Relaxed structures from a DFT study of rutile TiO2 with 1 Al for Ti and 1 Ta for Ti in 8 formula units; lowest arrangement found, (110) film clamped to the lattice of RuO2

They can include metastable forms, forms that only their symmetry keeps from distorting, and reference structures, such as a clean host or a free molecule. Many lattices were held, and may come from another functional. Learned potentials proposed many of the starting structures, and made any amorphous part.

A crystal, started in the rutile structure (AlTaTi6O16), relaxed in PBEsol while clamped as a (110) film:
{"group": "Cm", "cell": {"a": 13.926, "b": 6.329, "c": 6.416, "beta": 117.3}, "sites": [["Al", "2a", 0.1264, 0.5, 0.1232], ["O", "2a", 0.0027, 0.5, 0.1985], ["O", "2a", 0.0028, 0.5, 0.8101], ["O", "2a", 0.2427, 0.5, 0.4324], ["O", "2a", 0.2432, 0, 0.5467], ["O", "2a", 0.2481, 0.5, 0.0525], ["O", "2a", 0.2507, 0, 0.9443], ["O", "2a", 0.4952, 0.5, 0.2933], ["O", "2a", 0.4975, 0.5, 0.6887], ["O", "4b", 0.1221, 0.3034, 0.6243], ["O", "4b", 0.1237, 0.1979, 0.1189], ["O", "4b", 0.3731, 0.3011, 0.8676], ["O", "4b", 0.3733, 0.1942, 0.3764], ["Ta", "2a", 0.2513, 0.5, 0.7385], ["Ti", "2a", 0.0121, 0, 0.0042], ["Ti", "2a", 0.1289, 0, 0.6489], ["Ti", "2a", 0.2495, 0, 0.2707], ["Ti", "2a", 0.3777, 0.5, 0.353], ["Ti", "2a", 0.3853, 0, 0.9129], ["Ti", "2a", 0.4953, 0, 0.5149]]}

A crystal, started in the rutile structure (AlTaTi6O16), relaxed in r2SCAN+rVV10 while clamped as a (110) film:
{"group": "Cm", "cell": {"a": 13.962, "b": 6.332, "c": 6.393, "beta": 117.15}, "sites": [["Al", "2a", 0.1262, 0.5, 0.1235], ["O", "2a", 0.0027, 0.5, 0.1979], ["O", "2a", 0.0034, 0.5, 0.8106], ["O", "2a", 0.2427, 0.5, 0.4323], ["O", "2a", 0.2445, 0, 0.548], ["O", "2a", 0.2475, 0.5, 0.0525], ["O", "2a", 0.2505, 0, 0.9445], ["O", "2a", 0.4952, 0.5, 0.2945], ["O", "2a", 0.4979, 0.5, 0.6901], ["O", "4b", 0.1225, 0.3032, 0.624], ["O", "4b", 0.1238, 0.1984, 0.1201], ["O", "4b", 0.3729, 0.3015, 0.8682], ["O", "4b", 0.3736, 0.1944, 0.3763], ["Ta", "2a", 0.251, 0.5, 0.7396], ["Ti", "2a", 0.0118, 0, 0.0052], ["Ti", "2a", 0.1289, 0, 0.6465], ["Ti", "2a", 0.2486, 0, 0.2673], ["Ti", "2a", 0.3771, 0.5, 0.3555], ["Ti", "2a", 0.3852, 0, 0.9098], ["Ti", "2a", 0.495, 0, 0.5123]]}

A crystal, started in the rutile structure (AlTaTi6O16), relaxed in LDA while clamped as a (110) film:
{"group": "Cm", "cell": {"a": 13.837, "b": 6.284, "c": 6.346, "beta": 117.18}, "sites": [["Al", "2a", 0.1262, 0.5, 0.1235], ["O", "2a", 0.0026, 0.5, 0.8097], ["O", "2a", 0.0031, 0.5, 0.1995], ["O", "2a", 0.2436, 0.5, 0.4329], ["O", "2a", 0.2445, 0, 0.549], ["O", "2a", 0.2476, 0.5, 0.0529], ["O", "2a", 0.2507, 0, 0.9447], ["O", "2a", 0.4962, 0.5, 0.2957], ["O", "2a", 0.4968, 0.5, 0.6886], ["O", "4b", 0.1218, 0.3031, 0.6238], ["O", "4b", 0.124, 0.198, 0.1197], ["O", "4b", 0.3731, 0.1943, 0.375], ["O", "4b", 0.3738, 0.3016, 0.8697], ["Ta", "2a", 0.251, 0.5, 0.7409], ["Ti", "2a", 0.0113, 0, 0.0046], ["Ti", "2a", 0.1289, 0, 0.6444], ["Ti", "2a", 0.2485, 0, 0.2657], ["Ti", "2a", 0.3778, 0.5, 0.3577], ["Ti", "2a", 0.3849, 0, 0.9101], ["Ti", "2a", 0.4946, 0, 0.5111]]}
